Relaxed structures: amorphous B70Si30 oxide

A learned potential made each cell by melting and quenching, and DFT then relaxed it at 0 K.

A cell of the glass, with its volume free (B26O61Si11), relaxed in r2SCAN+rVV10:
98
Lattice="10.9067 0 0 0 10.9067 0 0 0 10.9067" pbc="T T T"
O 7.358 2.654 0.34
B 0.346 7.799 0.391
O 3.645 2.663 0.537
O 7.213 5.05 0.604
O 3.29 5.209 0.587
Si 2.952 6.791 0.568
O 1.338 6.909 0.658
Si 2.516 3.809 0.77
B 7.83 3.843 0.811
O 9.976 7.553 0.778
O 5.091 0.841 0.931
Si 8.705 8.567 0.937
B 3.9 1.417 1.085
O 9.005 3.852 1.514
O 4.955 9.44 1.556
O 7.056 10.527 1.552
O 7.572 7.733 1.777
O 9.251 9.872 1.767
B 5.654 10.71 1.804
O 2.858 0.866 1.855
O 3.594 7.504 1.851
B 8.226 10.705 2.179
O 1.888 3.776 2.263
B 4.189 8.649 2.292
B 9.318 3.653 2.812
B 0.901 3.068 2.912
B 2.497 1.437 3.035
B 7.393 7.641 3.116
O 5.562 0.212 3.217
O 8.465 0.717 3.186
O 10.614 3.612 3.222
O 1.198 1.795 3.317
O 3.906 8.955 3.639
O 6.253 7.114 3.692
O 8.336 3.551 3.761
O 8.362 8.153 3.945
O 3.481 1.761 3.952
Si 4.854 1.009 4.335
B 8.993 0.638 4.435
B 3.287 9.771 4.433
O 2.002 10.113 4.524
B 8.506 2.983 5.001
B 6.092 6.594 4.951
O 9.362 10.346 5.023
O 9.088 1.762 5.213
O 5.829 1.976 5.185
Si 8.581 8.957 5.309
O 4.214 10.631 5.335
O 7.064 5.744 5.437
O 4.991 6.883 5.7
B 1.234 10.066 5.685
O 7.114 9.324 5.939
B 6.949 4.507 5.98
B 5.208 2.811 6.097
O 8.008 3.652 6.086
O 0.908 8.819 6.085
O 0.973 0.31 6.347
O 5.702 4.042 6.395
O 9.371 8.032 6.359
B 4.563 9.977 6.542
O 4.024 2.351 6.575
O 0.411 6.304 6.762
O 3.784 8.895 6.752
O 2.025 4.087 6.905
Si 10.852 7.848 6.943
Si 4.24 7.338 7.045
B 6.83 9.811 7.193
O 2.92 6.504 7.323
O 5.575 10.387 7.332
Si 1.638 5.551 7.502
Si 2.97 2.973 7.629
Si 0.847 0.764 7.902
O 10.327 1.445 8.2
O 2.055 1.79 8.208
O 7.7 9.681 8.2
O 5.211 7.324 8.342
O 0.045 8.234 8.511
B 9.744 2.575 8.712
O 3.853 3.649 8.798
O 1.043 10.396 8.849
O 8.399 2.601 8.889
O 10.472 3.695 9.008
O 5.782 2.243 9.114
O 1.289 5.309 9.069
B 5.151 3.459 9.216
B 0.582 9.208 9.323
B 7.772 9.997 9.548
B 0.688 4.188 9.602
O 5.839 4.549 9.628
B 4.864 7.141 9.667
Si 7.238 1.934 9.804
O 7.504 0.358 9.936
O 3.583 7.394 10.082
O 8.187 8.992 10.361
B 6.282 5.415 10.581
O 5.808 6.692 10.557
O 0.674 8.977 10.649
O 1.244 3.582 10.683

A cell of the glass, with its volume free (B26O61Si11), relaxed in r2SCAN+rVV10:
98
Lattice="10.8751 0 0 0 10.8751 0 0 0 10.8751" pbc="T T T"
B 9.413 6.605 0.042
O 9.892 5.354 0.209
O 4.285 5.414 0.425
B 4.035 6.762 0.391
O 8.136 6.917 0.472
O 1.38 4.145 0.551
O 0.444 10.094 0.806
O 6.081 0.721 1.048
O 8.336 1.352 0.982
Si 10.743 4.355 1.128
O 10.026 2.921 1.189
B 7.386 0.425 1.323
Si 5.471 2.215 1.295
O 1.786 1.328 1.515
B 9.525 1.724 1.545
O 3.462 7.333 1.491
O 3.953 2.103 1.769
B 7.876 7.208 1.77
O 7.734 10.135 1.983
Si 0.763 0.204 2.052
B 2.668 2.148 2.15
O 6.599 7.196 2.225
O 10.202 0.886 2.425
O 6.397 2.89 2.449
O 10.869 5.052 2.564
O 8.97 7.361 2.596
B 3.456 6.807 2.772
B 5.705 7.528 3.183
O 2.256 2.871 3.25
B 7.952 10.243 3.334
O 1.452 10.28 3.281
O 2.303 6.405 3.356
O 4.645 6.696 3.441
B 9.298 8.136 3.644
B 6.135 3.01 3.783
B 0.028 4.623 3.841
O 5.798 8.68 3.924
B 2.66 10.403 3.938
O 7.475 0.487 3.968
O 3.515 9.338 3.986
O 8.637 9.284 4.011
O 4.902 3.451 4.159
O 10.033 3.656 4.262
O 3.064 0.71 4.501
O 10.33 7.789 4.485
B 1.94 6.012 4.612
B 4.743 9.241 4.614
B 7.894 1.563 4.708
Si 2.325 2.153 4.711
O 7.062 2.657 4.729
O 0.907 5.122 4.76
O 0.837 1.852 5.208
O 9.057 1.578 5.402
B 4.438 3.595 5.44
Si 10.301 2.596 5.473
O 3.2 3.069 5.739
O 2.58 6.456 5.74
O 4.941 9.755 5.843
Si 10.184 8.452 5.966
O 10.36 10.096 6.093
O 5.2 4.231 6.356
O 8.884 7.732 6.593
B 0.647 9.821 6.804
O 10.472 3.291 6.901
O 0.712 8.398 6.879
B 2.221 6.255 7.063
B 5.287 9.599 7.151
O 1.55 10.724 7.222
O 1.144 5.498 7.415
Si 5.901 3.802 7.744
O 7.497 4.119 7.77
O 5.213 8.368 7.76
O 5.648 10.73 7.833
Si 0.062 4.43 7.93
B 8.368 7.596 7.861
B 4.984 1.04 8.032
O 5.671 2.212 7.955
B 8.217 5.247 8.037
O 3.026 6.764 8.044
O 7.617 6.483 8.124
O 3.637 1.014 8.332
O 9.571 5.243 8.255
Si 2.49 10.768 8.548
Si 3.932 7.934 8.677
O 8.667 8.563 8.782
O 3.066 9.294 8.788
O 5.212 4.713 8.886
O 0.69 3.688 9.22
O 10.577 9.737 9.468
B 9.791 8.622 9.555
O 1.581 0.236 9.843
O 3.007 3.655 9.793
B 1.701 3.83 10.132
Si 4.464 4.23 10.222
O 4.349 7.502 10.165
O 10.189 7.554 10.308
B 0.594 10.301 10.342
O 5.444 3.094 10.831

A cell of the glass, with its volume free (B26O61Si11), relaxed in r2SCAN+rVV10:
98
Lattice="11.1942 0 0 0 11.1942 0 0 0 11.1942" pbc="T T T"
Si 4.961 10.827 0.008
B 10.091 0.332 0.186
O 1.9 8.153 0.346
O 8.651 2.673 0.424
O 11.136 4.557 0.433
O 6.036 9.662 0.367
O 9.169 10.577 0.597
O 6.831 7.061 0.663
B 4.114 4.65 0.811
O 11.176 6.866 0.826
B 0.743 7.978 1.023
O 10.935 0.91 1.108
O 4.706 0.709 1.212
B 8.722 3.72 1.307
O 7.793 4.703 1.257
O 2.981 4.1 1.4
O 5.172 5.136 1.509
Si 6.658 5.776 1.622
B 11.029 4.165 1.761
B 9.002 10.303 1.945
O 0.342 8.86 2.012
O 9.797 3.755 2.181
B 4.151 0.446 2.429
B 10.759 0.635 2.438
B 2.231 4.574 2.433
O 8.145 9.346 2.367
O 0.906 4.246 2.6
O 9.702 11.051 2.867
O 4.332 10.372 2.989
O 6.902 6.32 3.137
O 3.506 1.378 3.175
O 2.842 5.416 3.305
O 0.467 1.057 3.357
O 2.111 7.679 3.445
O 6.145 8.944 3.527
B 7.537 8.969 3.535
Si 0.711 8.515 3.558
B 5.537 10.145 3.592
B 2.494 6.497 4.037
O 10.856 7.467 4.236
O 6.238 11.178 4.198
O 7.093 4.304 4.31
B 7.045 5.678 4.33
O 0.867 9.864 4.42
B 3.431 1.146 4.553
Si 0.826 0.264 4.729
O 8.216 8.666 4.668
B 5.866 1.132 4.84
O 6.808 2.095 4.997
O 2.294 0.794 5.186
B 6.585 3.428 5.219
O 4.575 1.318 5.284
O 2.54 6.401 5.389
O 7.171 6.379 5.492
O 10.858 5.223 5.674
Si 10.779 6.845 5.741
O 11.016 0.547 5.961
Si 7.964 7.716 5.961
O 10.836 2.9 6.07
O 5.822 3.927 6.228
B 2.117 7.448 6.194
B 11.017 4.169 6.533
O 9.424 7.272 6.482
O 3.032 8.4 6.542
O 0.814 7.535 6.562
B 10.654 1.666 6.664
O 7.225 8.443 7.177
B 5.273 3.51 7.394
O 0.169 4.374 7.845
O 10.093 1.534 7.882
O 4.264 4.275 7.92
B 3.781 5.548 7.916
O 4.547 6.669 7.859
Si 3.871 8.182 7.895
O 2.428 5.736 8.045
O 5.155 9.142 8.049
O 5.682 2.392 8.058
B 6.405 8.571 8.249
Si 1.27 4.943 8.859
B 9.589 1.364 9.122
O 2.808 8.397 9.091
O 8.361 1.939 9.393
O 6.762 8.156 9.499
Si 5.399 1.998 9.613
O 2.006 3.745 9.654
O 5.531 0.416 9.905
O 0.576 5.999 9.875
O 3.872 2.364 9.991
O 10.249 0.64 10.061
B 3.287 3.587 10.079
B 7.83 2.464 10.535
O 6.493 2.749 10.571
O 4.055 4.621 10.637
Si 3.146 8.592 10.654
O 4.475 7.692 10.941
O 3.52 10.142 10.928
Si 6.051 8.142 10.971
B 0.176 5.809 11.159

A cell of the glass, with its volume free (B26O61Si11), relaxed in r2SCAN+rVV10:
98
Lattice="11.1782 0 0 0 11.1782 0 0 0 11.1782" pbc="T T T"
O 0.98 0.118 0.232
B 10.778 7.093 0.248
B 4.463 8.609 0.247
Si 9.091 9.248 0.153
O 5.51 7.784 0.413
O 1.762 2.592 0.638
B 10.85 0.122 0.656
O 10.188 1.33 0.758
Si 6.495 2.499 0.941
O 3.275 8.475 0.931
O 10.206 10.138 0.934
O 7.171 3.958 1.005
O 7.861 8.836 1.102
O 4.906 2.696 1.244
O 7.188 6.258 1.47
O 10.588 6.518 1.468
Si 6.702 7.772 1.481
B 7.707 5.022 1.666
B 1.714 2.92 1.952
B 2.885 7.697 1.998
O 7.087 1.528 2.103
O 3.563 6.55 2.314
O 0.751 3.745 2.419
O 8.783 4.896 2.498
Si 4.265 2.899 2.728
O 1.794 8.169 2.686
O 2.707 2.462 2.787
Si 9.817 6.118 2.824
O 6.149 8.334 2.909
O 4.346 4.48 3.096
B 3.38 5.462 3.127
O 9.052 7.434 3.392
Si 6.43 1.064 3.504
O 6.109 10.647 3.467
B 6.702 9.412 3.567
O 5.063 1.918 3.725
Si 0.865 4.497 3.873
O 2.271 5.301 3.915
O 10.845 5.568 3.942
B 1.801 8.835 3.873
O 0.775 9.664 4.178
O 7.821 9.232 4.335
B 8.516 8.042 4.486
O 7.398 1.412 4.737
O 2.893 8.648 4.698
O 0.503 0.731 4.881
O 0.737 3.407 5.051
B 0.266 10.565 5.072
O 8.703 7.5 5.714
B 7.732 0.618 5.792
Si 1.015 1.994 5.758
O 2.624 1.848 6.023
O 9.041 0.581 6.138
Si 3.373 9.227 6.122
O 4.964 9.563 6.142
O 10.648 10.066 6.076
B 3.312 0.708 6.268
O 2.638 10.677 6.338
B 5.488 10.82 6.327
O 4.675 0.749 6.432
O 6.831 10.967 6.407
B 9.605 10.662 6.733
B 8.076 7.226 6.879
O 6.717 7.421 7.063
O 0.302 2.016 7.216
O 2.972 8.177 7.269
O 8.822 6.632 7.87
O 9.129 10.154 7.91
B 6.101 7.009 8.231
B 3.479 7.518 8.359
O 4.787 7.184 8.473
O 0.571 10.896 8.492
Si 0.506 1.329 8.644
O 7.865 0.826 8.806
B 8.472 10.778 8.946
B 8.187 6.102 8.96
B 1.382 9.958 9.058
O 7.983 3.153 9.245
O 6.856 6.358 9.186
O 2.706 10.241 9.319
O 1.854 1.782 9.418
O 2.642 7.133 9.373
O 0.86 8.748 9.367
O 10.446 1.7 9.607
B 7.526 1.894 9.588
O 8.886 5.292 9.807
B 1.428 7.586 9.823
B 8.8 3.957 10
O 8.47 10.145 10.149
B 3.586 10.531 10.322
O 4.604 9.659 10.564
O 6.743 1.762 10.702
O 0.798 6.854 10.793
O 9.824 7.892 10.843
Si 2.059 1.279 10.95
B 10.116 2.165 10.863
O 9.6 3.41 10.979
O 3.484 0.511 11.056

A cell of the glass, with its volume free (B26O63Si12), relaxed in r2SCAN+rVV10:
101
Lattice="11.0574 0 0 0 11.0574 0 0 0 11.0574" pbc="T T T"
O 5.863 7.445 0.108
Si 8.286 1.977 0.287
Si 9.053 10.163 0.28
O 1.765 5.426 0.438
O 9.242 0.697 0.547
B 3.112 5.343 0.527
B 5.107 8.559 0.479
O 6.761 1.561 0.614
O 10.764 4.341 0.745
B 4.235 3.23 0.879
O 2.016 9.781 0.902
O 8.714 3.223 1.208
B 9.528 4.3 1.313
B 0.832 4.885 1.285
O 3.692 4.381 1.356
B 5.769 1.391 1.52
O 4.228 8.473 1.494
O 4.85 2.394 1.743
O 9.184 9.398 1.696
O 9.119 5.447 1.969
Si 2.973 9.299 2.101
O 5.625 0.253 2.245
O 6.652 5.157 2.223
B 7.894 5.808 2.35
O 1.014 4.824 2.637
B 6.268 6.291 2.977
O 7.493 6.971 3.044
O 2.099 8.335 3.047
O 3.497 10.534 2.996
B 4.656 0.121 3.242
Si 9.533 9.509 3.268
B 2.037 4.602 3.506
O 5.06 6.567 3.479
O 10.488 10.819 3.505
O 10.353 8.202 3.733
O 2.935 5.603 3.775
O 10.899 2.467 3.932
B 4.282 5.558 4.008
O 2.151 3.384 4.133
O 8.244 9.675 4.222
B 1.211 2.414 4.266
B 2.23 8.038 4.363
O 4.89 0.646 4.472
O 7.27 0.753 4.589
Si 10.849 0.916 4.553
O 4.934 4.626 4.726
O 1.426 1.149 4.82
B 6.049 1.339 4.782
B 10.862 7.725 4.899
O 3.402 8.265 5.039
B 7.534 10.528 4.994
O 1.162 7.572 5.088
O 5.964 2.612 5.192
B 4.954 3.479 5.469
O 9.969 0.703 5.885
O 10.081 7.41 5.969
O 7.027 10.15 6.203
O 4.134 3.325 6.54
Si 3.716 8.392 6.624
O 5.303 8.269 6.868
O 2.492 4.962 7.076
O 3.273 9.867 7.116
B 3.719 4.414 7.274
Si 9.706 1.141 7.427
B 2.059 6.221 7.429
Si 6.579 9.135 7.352
O 8.276 1.911 7.496
O 2.936 7.269 7.46
Si 10.502 7.263 7.546
O 0.754 6.362 7.747
O 7.78 8.129 7.735
O 1.444 0.576 7.821
O 10.843 2.21 7.929
O 6.969 5.915 7.977
B 7.992 6.803 7.992
O 10.707 8.753 8.14
O 4.561 4.936 8.207
O 9.281 6.427 8.232
B 1.042 1.819 8.271
Si 2.769 10.801 8.287
O 9.678 10.893 8.374
O 6.663 3.346 8.471
B 7.764 2.551 8.59
Si 6.08 4.814 8.743
O 6.252 9.992 8.687
O 3.836 0.885 8.793
B 10.182 9.738 8.92
O 1.852 2.577 9.093
O 2.342 9.952 9.624
O 8.378 2.386 9.796
Si 3.092 1.85 9.88
B 6.413 9.875 10.035
O 6.034 5.237 10.313
O 10.15 9.583 10.286
O 4.049 2.914 10.598
O 7.618 9.919 10.644
B 5.278 6.259 10.822
O 5.283 9.704 10.819
O 3.904 6.185 10.89
B 2.273 10.54 10.863
O 2.477 0.844 11.022

A cell of the glass, with its volume free (B26O61Si11), relaxed in r2SCAN+rVV10:
98
Lattice="10.9243 0 0 0 10.9243 0 0 0 10.9243" pbc="T T T"
O 10.553 2.34 0.106
O 0.034 9.524 0.143
O 8.264 2.926 0.286
O 4.348 4.64 0.416
Si 7.359 10.796 0.377
B 9.573 3.179 0.538
B 7.41 3.992 0.594
Si 5.436 8.383 0.617
B 4.579 3.305 0.703
B 0.898 6.69 0.721
O 4.012 9.117 0.802
B 1.149 9.161 0.817
O 6.641 9.415 0.779
O 1.474 7.86 1.109
O 9.816 4.324 1.249
O 1.964 10.175 1.247
B 3.326 10.197 1.249
O 1.209 5.552 1.456
O 3.987 0.419 1.574
O 5.628 7.192 1.69
O 7.372 0.763 1.758
O 3.961 2.792 1.802
O 6.758 4.038 1.792
B 3.909 1.532 2.349
Si 10.912 4.879 2.292
B 5.019 6.796 2.833
B 7.682 0.245 2.948
O 10.227 6.079 3.131
O 0.378 3.651 3.256
Si 6.407 4.406 3.318
O 8.433 10.007 3.252
O 5.323 5.606 3.416
O 4.082 7.599 3.438
O 3.825 1.439 3.707
O 5.787 3.159 4.139
O 7.775 4.86 4.053
O 7.217 0.58 4.231
B 10.234 6.898 4.22
B 0.013 3.137 4.476
B 7.854 10.269 4.507
O 0.406 7.645 4.575
O 9.795 2.426 4.683
Si 4.455 2.501 4.774
B 3.912 7.88 4.763
O 1.79 5.769 4.943
B 1.618 7.133 4.914
O 9.119 6.969 5.002
O 3.433 3.711 5.125
O 2.642 7.968 5.262
Si 8.139 5.731 5.362
O 0.845 3.342 5.535
O 7.693 9.443 5.529
O 4.988 8.131 5.561
Si 2.091 4.381 5.695
B 9.408 1.866 5.885
O 6.771 6.241 6.023
O 9.57 0.515 6.058
O 4.745 1.649 6.119
O 8.952 4.826 6.421
Si 5.866 7.389 6.689
O 8.835 2.523 6.945
B 7.737 9.284 6.881
B 8.613 3.829 7.29
O 2.137 4.629 7.3
B 9.589 10.844 7.308
O 6.828 8.453 7.455
Si 4.101 1.3 7.556
O 2.691 2.099 7.705
O 8.697 9.87 7.653
O 3.845 10.632 7.748
O 4.901 6.67 7.765
O 10.484 0.327 8.234
B 2.918 9.766 8.265
Si 2.084 3.44 8.397
O 1.595 10.086 8.356
O 8.009 4.076 8.495
O 5.124 1.797 8.684
O 3.265 8.525 8.688
B 0.791 0.16 8.789
O 0.592 3.173 9.002
Si 4.216 7.298 9.091
O 9.056 6.032 9.323
B 8.128 5.051 9.454
O 2.996 3.816 9.669
O 1.142 1.01 9.801
O 3.311 6.17 9.816
B 5.702 1.655 9.903
B 0.42 2.178 9.953
O 6.565 0.624 10.121
B 9.707 6.935 10.124
O 5.418 7.758 10.059
B 3.559 4.906 10.27
O 9.12 8.149 10.35
O 7.334 4.994 10.591
O 0.004 6.572 10.618
B 9.644 9.348 10.765
O 8.858 10.455 10.841
O 5.442 2.559 10.885
